Relaxed structures: P-1 HfZrO4(110) [baddeleyite (110)] on I4/mmm Ca4As2O(101)

2 cells of HfZrO4(110) on 2 of Ca4As2O(101), with [1-1-1] along [1-1-1]; the film is strained by −0.4% and −5.0% in the plane and +2.2% along its normal. The learned potential PET-MAD placed the film on the substrate, for up to three pairs of terminations. DFT then relaxed up to 6 Å on each side of the interface, with the rest of the substrate held and the rest of the film rigid, and the same atoms of each slab alone.

The interface (24 As, 48 Ca, 20 Hf, 92 O and 20 Zr atoms), relaxed in r2SCAN+rVV10:
204
Lattice="2.2652 8.0062 0 -9.0607 0 0 0 0 57.6" pbc="T T F"
Ca -6.81 2.247 7.162
Ca -2.28 2.247 7.162
As -6.794 4.89 7.712
As -2.263 4.89 7.712
Ca -4.53 6.726 7.833
Ca 0 6.726 7.833
As -4.542 0.967 8.503
As -0.011 0.967 8.503
Ca -4.531 3.835 9.585
Ca -0.001 3.835 9.585
O -4.531 6.451 10.148
O -0.001 6.451 10.148
Ca -6.796 6.386 10.176
Ca -2.265 6.386 10.176
Ca -6.795 0.828 10.889
Ca -2.265 0.828 10.889
As -6.796 3.701 11.804
As -2.266 3.701 11.804
Ca -4.53 5.768 12.34
Ca 0 5.768 12.34
As -6.795 7.785 12.935
As -2.265 7.785 12.935
Ca -4.53 2.603 13.768
Ca 0 2.603 13.768
Ca -6.795 5.127 14.513
O -4.53 5.127 14.513
Ca -2.265 5.127 14.513
O 0 5.127 14.513
Ca -4.53 7.651 15.257
Ca 0 7.651 15.257
As -6.795 2.47 16.09
As -2.265 2.47 16.09
Ca -4.53 4.486 16.685
Ca 0 4.486 16.685
As -6.795 6.503 17.28
As -2.265 6.503 17.28
Ca -4.53 1.321 18.113
Ca 0 1.321 18.113
Ca -6.796 3.845 18.858
O -4.53 3.845 18.858
Ca -2.265 3.845 18.858
O 0 3.845 18.858
Ca -4.53 6.369 19.602
Ca 0 6.369 19.602
As -6.796 1.188 20.436
As -2.265 1.188 20.436
Ca -4.53 3.204 21.031
Ca 0 3.204 21.031
As -6.796 5.221 21.625
As -2.265 5.221 21.625
Ca -4.53 0.039 22.459
Ca 0 0.039 22.459
Ca -6.795 2.563 23.203
O -4.53 2.563 23.203
Ca -2.265 2.563 23.203
O 0 2.563 23.203
Ca -4.53 5.088 23.948
Ca 0 5.088 23.948
As -4.53 7.912 24.781
As 0 7.912 24.781
Ca -4.53 1.923 25.376
Ca 0 1.923 25.376
As -6.795 3.939 25.971
As -2.265 3.939 25.971
Ca -6.795 6.764 26.804
Ca -2.265 6.764 26.804
Ca -2.259 1.3 27.439
O -4.542 1.127 27.51
O 0.015 1.337 27.591
Ca -6.796 1.264 27.673
Ca -0.008 3.829 28.162
Ca -4.567 3.883 28.328
As 0.076 6.595 29.015
As -4.545 6.661 29.246
Ca -4.285 0.489 29.652
Ca -0.247 0.875 29.865
As -2.31 2.846 29.937
As -6.668 2.819 30.532
Ca -2.06 5.481 30.974
Ca -6.984 5.794 31.204
Ca -6.785 0.124 31.783
O -2.091 7.805 31.827
O 2.147 7.998 31.891
Ca -4.014 2.244 32.078
O -2.265 5.053 33.351
O -7.559 1.204 33.528
O -0.35 2.958 33.539
O -6.32 5.212 33.524
Hf -0.712 0.9 33.55
O -3.916 7.037 33.63
O -2.791 1.26 33.675
Zr -7.332 3.219 33.771
Zr -1.563 7.339 33.759
O -4.834 3.139 33.916
O 0.557 6.997 33.916
Hf -4.274 5.139 34.108
O -4.873 0.589 35.009
Hf -1.219 4.215 35.133
O 0.751 4.517 35.08
Hf -6.859 0.286 35.255
O 0.022 0.255 35.441
Zr -7.22 6.141 35.362
Zr -3.693 2.142 35.489
O -1.472 6.268 35.539
O -6.941 2.388 35.578
O -3.348 4.284 35.722
O -5.107 6.213 35.711
O -1.663 2.303 35.78
O -3.221 0.671 37.126
O 0.909 6.794 37.133
O -4.775 2.761 37.194
O -6.629 4.698 37.169
O -6.636 0.557 37.295
Zr -1.13 0.921 37.348
O -0.906 4.551 37.277
Zr -4.544 4.904 37.442
Hf -1.226 6.617 37.534
Hf -6.895 2.681 37.598
O 0.299 2.185 37.925
O -3.108 6.213 37.923
O -2.083 2.415 38.592
O -5.481 6.418 38.592
Hf -3.952 1.934 38.98
Hf -7.35 5.938 38.98
Zr -0.667 3.712 39.154
Zr -4.064 7.715 39.154
O -0.841 0.028 39.269
O -4.239 4.031 39.269
O -6.058 1.871 39.386
O -7.633 3.915 39.39
O -0.395 5.874 39.386
O -1.97 7.918 39.39
O -7.432 0.355 40.868
O -0.195 2.315 40.865
O -1.77 4.359 40.868
O -3.593 6.318 40.865
O -3.586 2.199 40.985
O -6.983 6.202 40.985
Zr -7.162 2.516 41.099
Zr -1.499 6.519 41.099
Hf -0.478 0.29 41.274
Hf -3.876 4.293 41.274
O -5.743 3.811 41.665
O -0.08 7.814 41.665
O -4.715 0.028 42.297
O 0.948 4.032 42.297
Hf -0.921 3.551 42.685
Hf -4.319 7.554 42.685
Zr -3.299 1.326 42.859
Zr -6.697 5.329 42.859
O -6.871 1.644 42.974
O -1.208 5.647 42.974
O -1.204 1.529 43.096
O -3.027 3.487 43.092
O -4.602 5.532 43.096
O -6.425 7.49 43.092
O -4.401 1.972 44.574
O -6.225 3.931 44.571
O 1.261 5.975 44.574
O -0.562 7.934 44.571
O -0.555 3.815 44.69
O -3.952 7.818 44.69
Zr -0.733 0.13 44.804
Zr -4.13 4.133 44.804
Hf -6.508 1.907 44.979
Hf -0.845 5.91 44.979
O -8.375 1.425 45.371
O -2.712 5.428 45.371
O -1.658 1.565 46.114
O -5.056 5.568 46.114
Hf -3.576 1.185 46.346
Hf -6.973 5.188 46.346
Zr -0.248 2.947 46.534
Zr -3.646 6.95 46.534
O -3.734 3.272 46.659
O 1.929 7.275 46.659
O -5.703 1.097 46.785
O -7.273 3.172 46.76
O -0.04 5.1 46.785
O -1.61 7.175 46.76
O -1.373 3.515 48.302
O -4.771 7.518 48.302
O -3.554 1.477 48.408
O 0.351 1.585 48.365
O -6.952 5.48 48.408
O -3.047 5.588 48.365
Zr -6.583 1.663 48.674
O -5.524 3.354 48.742
Zr -0.92 5.667 48.674
O 0.139 7.357 48.742
Hf -3.514 3.561 48.802
Hf -6.912 7.564 48.802
Hf -0.47 2.683 49.96
Hf -3.868 6.686 49.96
Zr -3.078 0.588 50.078
O -5.553 0.704 50.123
Zr -6.476 4.591 50.078
O 0.11 4.707 50.123
O -7.456 2.729 50.343
O -1.793 6.732 50.343
O -0.993 0.728 50.425
O -2.573 2.674 50.446
O -4.391 4.731 50.425
O -5.971 6.677 50.446

The strained slab of P-1 HfZrO4(110) [baddeleyite (110)] alone (20 Hf, 80 O and 20 Zr atoms), relaxed in r2SCAN+rVV10:
120
Lattice="2.2652 8.0062 0 -9.0607 0 0 0 0 30.24" pbc="T T F"
O -7.873 1.156 6.655
O -0.411 3.097 6.686
O -2.21 5.159 6.655
O -3.809 7.1 6.686
O -2.993 1.095 6.773
O -6.391 5.098 6.773
O -4.873 3.126 6.987
Zr -7.382 3.238 7.019
O 0.791 7.129 6.986
Zr -1.719 7.241 7.019
Hf -0.917 1.135 7.145
Hf -4.315 5.138 7.145
Hf -6.934 0.265 8.301
Hf -1.271 4.268 8.301
O -4.929 0.47 8.357
Zr -3.861 2.157 8.443
O 0.734 4.473 8.357
Zr -7.259 6.16 8.442
O -1.736 2.236 8.744
O -6.889 2.352 8.69
O -5.134 6.239 8.744
O -1.226 6.355 8.69
O -0.005 0.309 8.799
O -3.403 4.312 8.799
O -3.185 0.661 10.333
O -4.752 2.737 10.315
O -6.583 4.664 10.333
O 0.911 6.74 10.315
O -6.718 0.557 10.443
O -1.054 4.56 10.442
Zr -1.141 0.887 10.564
Zr -4.539 4.89 10.564
Hf -6.878 2.646 10.749
Hf -1.215 6.649 10.748
O 0.268 2.268 10.976
O -3.129 6.271 10.975
O -2.072 2.403 11.731
O -5.47 6.407 11.731
Hf -3.941 1.923 12.119
Hf -7.338 5.926 12.119
Zr -0.655 3.701 12.293
Zr -4.053 7.704 12.293
O -0.829 0.016 12.408
O -4.227 4.019 12.408
O -6.047 1.859 12.526
O -7.621 3.904 12.529
O -0.384 5.862 12.526
O -1.958 7.907 12.529
O -7.421 0.344 14.007
O -0.184 2.303 14.004
O -1.758 4.347 14.007
O -3.582 6.306 14.004
O -3.574 2.187 14.124
O -6.972 6.19 14.124
Zr -7.15 2.505 14.238
Zr -1.487 6.508 14.238
Hf -0.466 0.279 14.413
Hf -3.864 4.282 14.413
O -5.732 3.8 14.805
O -0.069 7.803 14.805
O -4.704 0.017 15.437
O 0.959 4.02 15.437
Hf -0.91 3.539 15.824
Hf -4.308 7.542 15.824
Zr -3.287 1.314 15.999
Zr -6.685 5.317 15.999
O -6.859 1.633 16.114
O -1.196 5.636 16.114
O -1.193 1.517 16.235
O -3.016 3.476 16.231
O -4.59 5.52 16.235
O -6.414 7.479 16.231
O -4.39 1.96 17.713
O -6.213 3.919 17.71
O 1.273 5.963 17.713
O -0.551 7.923 17.71
O -0.543 3.804 17.83
O -3.941 7.807 17.83
Zr -0.721 0.118 17.944
Zr -4.119 4.121 17.944
Hf -6.496 1.895 18.118
Hf -0.833 5.898 18.118
O -8.364 1.413 18.51
O -2.701 5.416 18.51
O -1.647 1.553 19.253
O -5.044 5.556 19.253
Hf -3.564 1.174 19.485
Hf -6.962 5.177 19.485
Zr -0.237 2.935 19.673
Zr -3.635 6.938 19.673
O -3.722 3.26 19.798
O 1.941 7.263 19.798
O -5.691 1.085 19.924
O -7.262 3.16 19.9
O -0.028 5.088 19.924
O -1.599 7.163 19.9
O -1.362 3.503 21.441
O -4.76 7.506 21.441
O -3.543 1.466 21.548
O 0.363 1.573 21.504
O -6.94 5.469 21.548
O -3.035 5.576 21.504
Zr -6.571 1.652 21.813
Zr -0.908 5.655 21.813
O -5.512 3.342 21.882
Hf -3.503 3.549 21.941
O 0.151 7.345 21.882
Hf -6.9 7.552 21.941
Hf -0.459 2.671 23.1
Hf -3.857 6.675 23.1
Zr -3.067 0.576 23.217
Zr -6.465 4.579 23.217
O -5.541 0.692 23.262
O 0.122 4.695 23.262
O -7.444 2.717 23.482
O -1.782 6.72 23.482
O -0.981 0.716 23.564
O -2.561 2.663 23.586
O -4.379 4.719 23.564
O -5.959 6.666 23.586

The interface (24 As, 48 Ca, 20 Hf, 92 O and 20 Zr atoms), relaxed in r2SCAN+rVV10:
204
Lattice="2.2652 8.0062 0 -9.0607 0 0 0 0 57.6" pbc="T T F"
Ca -6.802 7.585 7.013
Ca -2.271 7.585 7.013
O -6.802 0.144 7.137
O -2.272 0.144 7.137
Ca -6.803 2.124 8.212
Ca -2.272 2.124 8.212
As -6.797 5.038 8.692
As -2.266 5.038 8.692
Ca -4.532 6.9 9.103
Ca -0.002 6.9 9.103
As -4.535 1.068 9.82
As -0.005 1.068 9.82
Ca -4.529 3.943 10.668
Ca 0.001 3.943 10.668
Ca -6.796 6.446 11.367
Ca -2.265 6.446 11.367
O -4.531 6.457 11.365
O 0 6.457 11.365
Ca -6.796 0.927 12.097
Ca -2.265 0.927 12.097
As -6.796 3.751 12.93
As -2.265 3.751 12.93
Ca -4.53 5.768 13.525
Ca 0 5.768 13.525
As -6.795 7.785 14.12
As -2.265 7.785 14.12
Ca -4.53 2.603 14.953
Ca 0 2.603 14.953
Ca -6.795 5.127 15.698
O -4.53 5.127 15.698
Ca -2.265 5.127 15.698
O 0 5.127 15.698
Ca -4.53 7.651 16.442
Ca 0 7.651 16.442
As -6.795 2.47 17.276
As -2.265 2.47 17.276
Ca -4.53 4.486 17.87
Ca 0 4.486 17.87
As -6.795 6.503 18.465
As -2.265 6.503 18.465
Ca -4.53 1.321 19.298
Ca 0 1.321 19.298
Ca -6.796 3.845 20.043
O -4.53 3.845 20.043
Ca -2.265 3.845 20.043
O 0 3.845 20.043
Ca -4.53 6.369 20.788
Ca 0 6.369 20.788
As -6.796 1.188 21.621
As -2.265 1.188 21.621
Ca -4.53 3.204 22.216
Ca 0 3.204 22.216
As -6.796 5.221 22.811
As -2.265 5.221 22.811
Ca -4.53 0.039 23.644
Ca 0 0.039 23.644
Ca -6.795 2.563 24.388
O -4.53 2.563 24.388
Ca -2.265 2.563 24.388
O 0 2.563 24.388
Ca -4.53 5.088 25.133
Ca 0 5.088 25.133
As -4.53 7.912 25.966
As 0 7.912 25.966
Ca -4.53 1.923 26.561
Ca 0 1.923 26.561
As -6.804 3.971 27.09
As -2.269 3.982 27.117
Ca -6.904 6.846 27.915
Ca -2.238 6.82 27.962
O 0.042 1.123 28.696
Ca -6.726 1.222 28.809
Ca -2.325 1.337 28.81
O -4.551 1.504 28.777
Ca 0.025 3.87 29.21
Ca -4.625 3.86 29.365
As -0.181 6.752 30.032
As -4.598 6.571 30.807
Ca 0.106 0.663 30.889
As -6.965 3.008 31.138
As -1.877 2.698 31.282
Ca -4.638 1.258 31.823
Ca -1.95 5.411 31.833
Ca 1.41 5.788 32.071
O -4.541 3.63 33.548
O 1.143 7.702 33.496
O -3.155 1.377 33.738
Hf -6.621 3.17 33.727
O -0.388 5.472 33.668
O -2.693 6.739 33.678
O -6.008 1.272 33.766
Zr -1.097 1.808 33.798
Zr -4.472 5.664 33.811
O -6.486 5.315 33.855
Hf -0.906 7.43 34.223
O 0.549 2.909 34.366
O -5.227 7.25 34.924
O -1.926 3.277 34.953
Hf -3.829 2.746 35.334
Hf -7.115 6.744 35.425
Zr -0.416 4.509 35.573
Zr -6.183 0.572 35.673
O -0.762 0.811 35.714
O -4.027 4.878 35.675
O -5.898 2.711 35.829
O -4.137 0.596 35.855
O -0.184 6.674 35.928
O -7.535 4.801 36.057
O -7.32 1.212 37.297
O -0.105 3.121 37.289
O -1.641 5.184 37.284
O -3.504 7.125 37.291
O -3.444 2.99 37.387
O -6.729 7.038 37.405
Zr -7.05 3.362 37.527
Zr -1.397 7.321 37.592
Hf -0.386 1.117 37.696
Hf -3.763 5.086 37.693
O -2.225 0.584 38.159
O -5.611 4.602 38.156
O -4.63 0.855 38.743
O 1.033 4.858 38.743
Hf -6.498 0.375 39.131
Hf -0.836 4.378 39.131
Zr -3.213 2.152 39.305
Zr -6.611 6.155 39.305
O -6.785 2.471 39.42
O -1.122 6.474 39.42
O -8.605 0.311 39.538
O -1.118 2.356 39.541
O -2.942 4.314 39.538
O -4.516 6.359 39.541
O -2.742 0.755 41.016
O -4.316 2.799 41.019
O -6.139 4.758 41.016
O 1.347 6.802 41.019
O -6.132 0.639 41.136
O -0.469 4.642 41.136
Zr -0.647 0.956 41.25
Zr -4.045 4.959 41.25
Hf -6.422 2.734 41.425
Hf -0.759 6.737 41.425
O -8.289 2.252 41.816
O -2.626 6.255 41.816
O -1.599 2.472 42.448
O -4.997 6.475 42.448
Hf -3.467 1.991 42.836
Hf -6.865 5.994 42.836
Zr -0.182 3.769 43.011
Zr -3.58 7.772 43.011
O -0.356 0.084 43.126
O -3.754 4.087 43.126
O -5.574 1.928 43.243
O -7.148 3.972 43.247
O 0.089 5.931 43.243
O -1.485 7.975 43.247
O -6.948 0.412 44.725
O 0.289 2.371 44.722
O -1.285 4.415 44.725
O -3.108 6.374 44.722
O -3.101 2.255 44.842
O -6.499 6.258 44.842
Zr -6.677 2.573 44.955
Zr -1.014 6.576 44.955
Hf 0.007 0.347 45.13
Hf -3.391 4.35 45.13
O -5.258 3.868 45.522
O 0.405 7.871 45.522
O -4.204 0.005 46.265
O -7.602 4.008 46.265
Hf -0.459 3.629 46.497
Hf -3.857 7.632 46.497
Zr -2.795 1.387 46.685
Zr -6.192 5.39 46.685
O -6.28 1.712 46.81
O -0.617 5.715 46.81
O -0.759 1.612 46.912
O -2.586 3.54 46.936
O -4.157 5.615 46.912
O -5.984 7.543 46.936
O -2.195 0.025 48.516
O -3.92 1.955 48.453
O -5.593 4.028 48.516
O -7.317 5.958 48.453
O -0.437 3.921 48.559
O -3.835 7.924 48.559
Zr -0.068 0.104 48.825
Zr -3.466 4.107 48.825
O -8.07 1.794 48.894
O -2.407 5.797 48.894
Hf -6.06 2.001 48.953
Hf -0.397 6.004 48.953
Hf -3.017 1.123 50.112
Hf -6.414 5.126 50.112
Zr 0.039 3.031 50.229
Zr -3.359 7.034 50.229
O -2.436 3.147 50.274
O -5.834 7.15 50.274
O -0.942 1.169 50.494
O -4.339 5.172 50.494
O -5.119 1.114 50.597
O -6.937 3.171 50.576
O 0.544 5.117 50.597
O -1.274 7.174 50.576
